Relaxed crystal structures

CaNb3O8 (Cm), relaxed in r2SCAN:
{"group": "Cm", "cell": {"a": 13.183, "b": 3.917, "c": 6.931, "beta": 105.27}, "sites": [["Ca", "2a", 0, 0, 0], ["Nb", "2a", 0.0973, 0, 0.5838], ["Nb", "2a", 0.2967, 0, 0.0075], ["Nb", "2a", 0.3896, 0, 0.5821], ["O", "2a", 0.0719, 0, 0.3218], ["O", "2a", 0.1514, 0, 0.914], ["O", "2a", 0.2503, 0, 0.6389], ["O", "2a", 0.3388, 0, 0.2988], ["O", "2a", 0.4255, 0, 0.9027], ["O", "2a", 0.5555, 0, 0.6101], ["O", "2a", 0.8161, 0, 0.0097], ["O", "2a", 0.937, 0, 0.62]]}

SrV3O8 (Cm), relaxed in r2SCAN:
{"group": "Cm", "cell": {"a": 12.249, "b": 3.568, "c": 6.723, "beta": 93.1}, "sites": [["Sr", "2a", 0, 0.5, 0], ["V", "2a", 0.0432, 0, 0.5011], ["V", "2a", 0.2234, 0, -0.0079], ["V", "2a", 0.3345, 0, 0.4831], ["O", "2a", 0.0339, 0, 0.2544], ["O", "2a", 0.103, 0, 0.8483], ["O", "2a", 0.1981, 0, 0.5072], ["O", "2a", 0.3398, 0, 0.234], ["O", "2a", 0.3184, 0, 0.8305], ["O", "2a", 0.509, 0, 0.5713], ["O", "2a", 0.7072, 0, 0.0684], ["O", "2a", 0.8776, 0, 0.5379]]}

MgV3O8 (P1), relaxed in r2SCAN:
{"group": "P1", "cell": {"a": 3.769, "b": 6.278, "c": 6.342, "alpha": 105.32, "beta": 90.24, "gamma": 107.45}, "sites": [["Mg", "1a", 0, 0, 0], ["V", "1a", 0.5987, 0.1835, 0.3999], ["V", "1a", 0.6411, 0.395, 0.9829], ["V", "1a", 0.9071, 0.7918, 0.4122], ["O", "1a", 0.0594, 0.106, 0.3529], ["O", "1a", 0.1857, 0.3585, 0.9785], ["O", "1a", 0.4357, 0.8567, 0.3777], ["O", "1a", 0.5571, 0.1074, 0.0601], ["O", "1a", 0.6567, 0.3013, 0.6797], ["O", "1a", 0.7445, 0.485, 0.3335], ["O", "1a", 0.8419, 0.6864, 0.0476], ["O", "1a", 0.9393, 0.858, 0.6762]]}

BaV3O8 (Cm), relaxed in r2SCAN:
{"group": "Cm", "cell": {"a": 12.686, "b": 3.55, "c": 6.869, "beta": 93.54}, "sites": [["Ba", "2a", 0, -0.5, 0], ["V", "2a", 0.049, 0, 0.5115], ["V", "2a", 0.2276, 0, -0.0112], ["V", "2a", 0.3348, 0, 0.4826], ["O", "2a", 0.0429, 0, 0.2709], ["O", "2a", 0.1132, 0, 0.8424], ["O", "2a", 0.2046, 0, 0.5096], ["O", "2a", 0.3382, 0, 0.2389], ["O", "2a", 0.3174, 0, 0.8293], ["O", "2a", 0.5137, 0, 0.5784], ["O", "2a", 0.713, 0, 0.066], ["O", "2a", 0.8816, 0, 0.537]]}

CaV3O8 (Cm), relaxed in r2SCAN:
{"group": "Cm", "cell": {"a": 12.051, "b": 3.654, "c": 7.188, "beta": 102.1}, "sites": [["Ca", "2a", 0, 0, 0], ["V", "2a", 0.0912, 0, 0.5586], ["V", "2a", 0.3067, 0, 0.0762], ["V", "2a", 0.387, 0, 0.5866], ["O", "2a", 0.0628, 0, 0.328], ["O", "2a", 0.1756, 0, 0.9571], ["O", "2a", 0.2364, 0, 0.6149], ["O", "2a", 0.3516, 0, 0.351], ["O", "2a", 0.4019, 0, 0.9211], ["O", "2a", 0.5588, 0, 0.6169], ["O", "2a", 0.8263, 0, 0.1078], ["O", "2a", 0.935, 0, 0.648]]}
